Relaxed structures: C2/c Nb2O5(001) on Pnma SnSe(100)

3 cells of Nb2O5(001) on 5 of SnSe(100), with [130] along [02-1]; the film is strained by +5.0% and −3.2% in the plane and −0.6% along its normal. The learned potential PET-MAD placed the film on the substrate, for up to three pairs of terminations. DFT then relaxed up to 6 Å on each side of the interface, with the rest of the substrate held and the rest of the film rigid, and the same atoms of each slab alone.

The interface (42 Nb, 105 O, 40 Se and 40 Sn atoms), relaxed in r2SCAN+rVV10:
227
Lattice="-8.2244 4.6081 0 -4.1122 -9.2161 0 0 0 56" pbc="T T F"
Sn -9.268 -5.09 7.397
Sn -5.156 -5.09 7.397
Sn -9.268 -0.482 7.397
Sn -5.156 -0.482 7.397
Sn -1.044 -0.482 7.397
Se -7.212 -6.946 7.702
Se -3.1 -6.946 7.702
Se -7.212 -2.338 7.702
Se -3.1 -2.338 7.702
Se -7.212 2.27 7.702
Se -9.27 -4.641 10.099
Se -5.158 -4.641 10.099
Se -9.27 -0.032 10.099
Se -5.158 -0.032 10.099
Se -1.045 -0.033 10.099
Sn -7.215 -7.406 10.401
Sn -11.327 -2.798 10.401
Sn -7.215 -2.798 10.401
Sn -3.103 -2.798 10.401
Sn -7.215 1.81 10.401
Sn -5.14 -6.347 13.161
Sn -9.252 -1.739 13.161
Sn -5.14 -1.739 13.161
Sn -1.028 -1.739 13.161
Sn -5.14 2.869 13.161
Se -11.309 -4.519 13.496
Se -7.196 -4.519 13.496
Se -3.084 -4.519 13.496
Se -7.196 0.089 13.496
Se -3.084 0.089 13.496
Se -5.14 -6.824 15.885
Se -9.252 -2.215 15.885
Se -5.14 -2.216 15.885
Se -1.028 -2.216 15.885
Se -5.14 2.393 15.885
Sn -11.309 -4.043 16.221
Sn -7.196 -4.043 16.221
Sn -3.084 -4.043 16.221
Sn -7.196 0.565 16.221
Sn -3.084 0.565 16.221
Sn -9.252 -5.173 18.904
Sn -5.14 -5.173 18.904
Sn -9.252 -0.565 18.904
Sn -5.14 -0.565 18.904
Sn -1.028 -0.565 18.904
Se -7.196 -7.001 19.239
Se -11.309 -2.393 19.239
Se -7.196 -2.393 19.239
Se -3.084 -2.393 19.239
Se -7.196 2.216 19.239
Se -9.252 -4.697 21.628
Se -5.14 -4.697 21.628
Se -9.252 -0.089 21.628
Se -5.14 -0.089 21.628
Se -1.028 -0.089 21.628
Sn -7.196 -7.477 21.964
Sn -11.309 -2.869 21.964
Sn -7.196 -2.869 21.964
Sn -3.084 -2.869 21.964
Sn -7.196 1.739 21.964
Sn -9.266 -6.323 24.635
Se -3.065 -4.496 24.63
Sn -5.099 -1.768 24.635
Sn -5.146 -6.296 24.661
Sn -9.258 -1.758 24.65
Sn -0.98 -1.779 24.739
Se -3.04 0.065 24.853
Se -11.304 -4.486 25.012
Se -7.236 -4.469 25.017
Se -7.173 0.048 25.105
Se -5.069 -2.179 27.309
Se -5.075 2.388 27.319
Se -5.138 -6.561 27.408
Sn -3.05 -4.186 27.436
Se -9.307 -2.125 27.401
Se -9.193 2.363 27.473
Sn -3.005 0.577 27.563
Sn -11.359 -3.926 27.73
Sn -7.162 -3.917 27.68
Sn -7.102 0.647 27.739
O -9.646 -4.539 29.611
O -4.398 -0.006 29.641
O -3.06 -4.558 29.73
O -3.27 -7.22 30.509
O -4.647 -2.598 30.548
O -5.967 2.037 30.522
O -1.869 -0.477 30.693
O -7.281 -5.219 30.817
O -8.709 -0.547 30.76
Nb -9.208 -5.436 31.015
Nb -3.783 -0.831 31.031
Nb -10.594 -0.855 31.061
Nb -7.069 0.574 31.074
Nb -4.37 -8.633 31.152
Nb -5.71 -4.051 31.163
O -4.502 -5.277 31.849
O -5.882 -0.646 31.818
O -7.23 3.979 31.779
O -9.109 -3.835 32.278
O -2.268 -3.85 32.292
O -3.65 0.768 32.279
O -7.632 1.404 32.545
O -6.253 -3.259 32.648
O -4.884 -7.865 32.661
O -10.823 -1.826 33.154
O -3.979 -1.83 33.176
O -5.34 2.777 33.18
O -7.894 -1.597 33.748
O -1.041 -1.592 33.729
O -6.524 -6.202 33.763
Nb -4.566 -6.095 33.802
Nb -9.306 -2.873 33.818
Nb -2.451 -2.864 33.821
Nb -5.929 -1.49 33.793
Nb -3.827 1.738 33.821
Nb -7.292 3.106 33.767
O -10.908 -4.386 34.429
O -4.05 -4.38 34.448
O -5.421 0.23 34.44
O -8.285 -4.152 34.961
O -9.652 0.461 34.963
O -2.803 0.455 34.96
O -4.301 -7.063 35.318
O -5.681 -2.452 35.315
O -7.056 2.142 35.29
O -9.89 -2.233 35.8
O -3.037 -2.233 35.8
O -4.407 2.375 35.8
Nb -11.466 -3.716 36.424
Nb -4.612 -3.716 36.424
Nb -5.983 0.892 36.424
Nb -7.973 -5.119 36.484
O -6.047 -4.991 36.476
Nb -9.344 -0.511 36.484
Nb -2.49 -0.511 36.484
O -7.417 -0.383 36.476
O -0.564 -0.383 36.476
O -9.953 -4.812 37.091
O -3.099 -4.812 37.091
O -4.47 -0.204 37.091
O -7.765 -3.349 37.609
O -9.136 1.259 37.609
O -2.282 1.259 37.609
O -3.383 -7.391 37.954
O -4.754 -2.783 37.954
O -6.125 1.825 37.954
O -8.049 -5.928 38.476
O -9.42 -1.32 38.476
O -2.566 -1.32 38.476
Nb -6.539 -7.031 39.141
O -5.098 -5.756 39.096
Nb -10.029 -5.625 39.083
Nb -3.175 -5.625 39.083
Nb -7.91 -2.423 39.141
O -6.469 -1.148 39.096
Nb -4.546 -1.017 39.083
Nb -9.281 2.185 39.141
O -7.84 3.461 39.096
O -9.48 -3.895 39.764
O -2.627 -3.895 39.764
O -3.997 0.713 39.764
O -5.472 -8.257 40.266
O -6.843 -3.649 40.266
O -8.214 0.959 40.266
O -11.135 -1.962 40.626
O -4.282 -1.962 40.626
O -5.652 2.647 40.626
O -7.128 -6.322 41.124
O -8.499 -1.714 41.124
O -1.645 -1.714 41.124
Nb -10.075 -3.196 41.748
Nb -3.221 -3.196 41.748
Nb -4.592 1.412 41.748
Nb -6.582 -4.599 41.808
O -11.509 -4.471 41.799
O -4.655 -4.471 41.799
Nb -7.953 0.009 41.808
Nb -1.099 0.009 41.808
O -6.026 0.137 41.799
O -8.562 -4.292 42.415
O -9.932 0.316 42.415
O -3.079 0.316 42.415
O -5.003 -7.438 42.932
O -6.374 -2.83 42.932
O -7.745 1.778 42.932
O -10.229 -2.244 43.272
O -3.375 -2.244 43.272
O -4.746 2.364 43.272
O -6.664 -5.413 43.811
O -8.034 -0.805 43.811
O -1.181 -0.805 43.811
Nb -5.22 -6.536 44.448
Nb -6.591 -1.928 44.448
Nb -7.961 2.68 44.448
O -10.589 -5.258 44.514
O -3.735 -5.258 44.514
Nb -8.669 -5.136 44.466
O -5.106 -0.65 44.514
Nb -10.04 -0.528 44.466
Nb -3.186 -0.528 44.466
O -8.079 -3.413 45.097
O -9.45 1.195 45.097
O -2.596 1.195 45.097
O -3.987 -7.761 45.481
O -5.358 -3.153 45.481
O -6.729 1.455 45.481
O -8.335 -6.051 46.024
O -9.706 -1.443 46.024
O -2.852 -1.443 46.024
O -5.707 -5.848 46.474
O -7.077 -1.24 46.474
O -8.448 3.368 46.474
Nb -3.933 -8.706 46.989
Nb -5.304 -4.098 46.989
Nb -6.675 0.51 46.989
Nb -7.32 -7.243 47.304
Nb -8.69 -2.635 47.304
Nb -1.837 -2.635 47.304
O -10.321 -3.765 47.533
O -3.467 -3.765 47.533
O -4.838 0.843 47.533
O -5.513 -8.134 47.785
O -6.883 -3.526 47.785
O -8.254 1.082 47.785
O -7.432 -6.292 48.706
O -8.802 -1.683 48.706
O -1.949 -1.683 48.706

The strained slab of C2/c Nb2O5(001) alone (42 Nb and 105 O atoms), relaxed in r2SCAN+rVV10:
147
Lattice="-8.2244 4.6081 0 -4.1122 -9.2161 0 0 0 33.6" pbc="T T F"
O -9.909 -4.579 7.244
O -3.056 -4.579 7.244
O -4.427 0.029 7.244
O -3.352 -7.174 8.19
O -4.723 -2.566 8.189
O -6.094 2.042 8.19
O -7.355 -5.011 8.355
O -8.726 -0.403 8.355
O -1.872 -0.403 8.355
Nb -9.306 -5.367 8.618
Nb -2.452 -5.367 8.618
Nb -3.823 -0.759 8.618
Nb -4.388 -8.594 8.867
Nb -5.758 -3.986 8.867
Nb -7.129 0.622 8.867
O -4.512 -5.226 9.499
O -5.883 -0.618 9.499
O -7.254 3.99 9.499
O -9.164 -3.789 9.92
O -2.311 -3.789 9.92
O -3.681 0.819 9.92
O -4.899 -7.842 10.383
O -6.27 -3.234 10.382
O -7.641 1.374 10.382
O -10.85 -1.8 10.873
O -3.996 -1.8 10.873
O -5.367 2.808 10.873
O -6.538 -6.16 11.406
O -7.908 -1.552 11.406
O -1.054 -1.552 11.406
Nb -4.567 -6.055 11.48
Nb -9.325 -2.831 11.474
Nb -2.471 -2.831 11.474
Nb -5.937 -1.447 11.48
Nb -3.842 1.777 11.474
Nb -7.308 3.161 11.48
O -10.912 -4.331 12.126
O -4.058 -4.331 12.126
O -5.429 0.277 12.126
O -8.3 -4.104 12.638
O -9.67 0.504 12.638
O -2.817 0.504 12.638
O -4.327 -7.006 13.011
O -5.697 -2.398 13.011
O -7.068 2.21 13.011
O -9.898 -2.182 13.477
O -3.044 -2.182 13.477
O -4.415 2.426 13.477
Nb -11.473 -3.665 14.101
Nb -4.62 -3.665 14.101
Nb -5.99 0.943 14.101
Nb -7.981 -5.068 14.161
O -6.054 -4.94 14.152
Nb -9.351 -0.46 14.161
Nb -2.498 -0.46 14.161
O -7.425 -0.332 14.152
O -0.571 -0.332 14.152
O -9.96 -4.761 14.768
O -3.107 -4.761 14.768
O -4.477 -0.153 14.768
O -6.402 -7.906 15.285
O -7.773 -3.298 15.285
O -9.143 1.31 15.285
O -3.391 -7.34 15.631
O -4.761 -2.732 15.631
O -6.132 1.876 15.631
O -8.057 -5.877 16.153
O -9.427 -1.269 16.153
O -2.574 -1.269 16.153
Nb -6.547 -6.98 16.818
O -5.105 -5.705 16.772
Nb -10.036 -5.574 16.759
Nb -3.182 -5.574 16.759
Nb -7.917 -2.372 16.818
Nb -1.064 -2.372 16.818
O -6.476 -1.097 16.772
Nb -4.553 -0.966 16.759
O -7.847 3.512 16.772
O -9.488 -3.845 17.441
O -2.634 -3.845 17.441
O -4.005 0.763 17.441
O -5.48 -8.206 17.943
O -6.85 -3.598 17.943
O -8.221 1.01 17.943
O -2.918 -6.519 18.302
O -4.289 -1.911 18.302
O -5.66 2.697 18.302
O -7.136 -6.271 18.801
O -8.507 -1.663 18.801
O -1.653 -1.663 18.801
Nb -10.082 -3.145 19.425
Nb -3.228 -3.145 19.425
Nb -4.599 1.463 19.425
Nb -6.59 -4.548 19.485
O -11.516 -4.42 19.476
O -4.663 -4.42 19.476
Nb -7.96 0.06 19.485
Nb -1.107 0.06 19.485
O -6.033 0.188 19.476
O -8.569 -4.241 20.091
O -9.94 0.367 20.091
O -3.086 0.367 20.091
O -5.011 -7.387 20.609
O -6.381 -2.779 20.609
O -7.752 1.829 20.609
O -10.236 -2.193 20.948
O -3.383 -2.193 20.948
O -4.753 2.415 20.948
O -6.671 -5.362 21.487
O -8.042 -0.754 21.487
O -1.188 -0.754 21.487
Nb -5.227 -6.485 22.125
Nb -8.676 -5.085 22.142
Nb -6.598 -1.876 22.125
Nb -10.047 -0.477 22.142
Nb -3.193 -0.477 22.142
Nb -7.969 2.732 22.125
O -10.596 -5.207 22.191
O -3.743 -5.207 22.191
O -5.113 -0.599 22.191
O -8.086 -3.362 22.774
O -9.457 1.246 22.774
O -2.604 1.246 22.774
O -3.995 -7.71 23.158
O -5.365 -3.102 23.158
O -6.736 1.506 23.158
O -8.342 -6 23.701
O -9.713 -1.392 23.701
O -2.86 -1.392 23.701
O -5.714 -5.797 24.15
O -7.084 -1.189 24.15
O -8.455 3.419 24.15
Nb -3.94 -8.655 24.666
Nb -5.311 -4.047 24.666
Nb -6.682 0.561 24.666
Nb -7.327 -7.192 24.981
Nb -8.698 -2.584 24.981
Nb -1.844 -2.584 24.981
O -10.328 -3.714 25.21
O -3.475 -3.714 25.21
O -4.845 0.894 25.21
O -5.52 -8.083 25.462
O -6.89 -3.475 25.462
O -8.261 1.133 25.462
O -7.439 -6.24 26.382
O -8.81 -1.632 26.382
O -1.956 -1.632 26.382
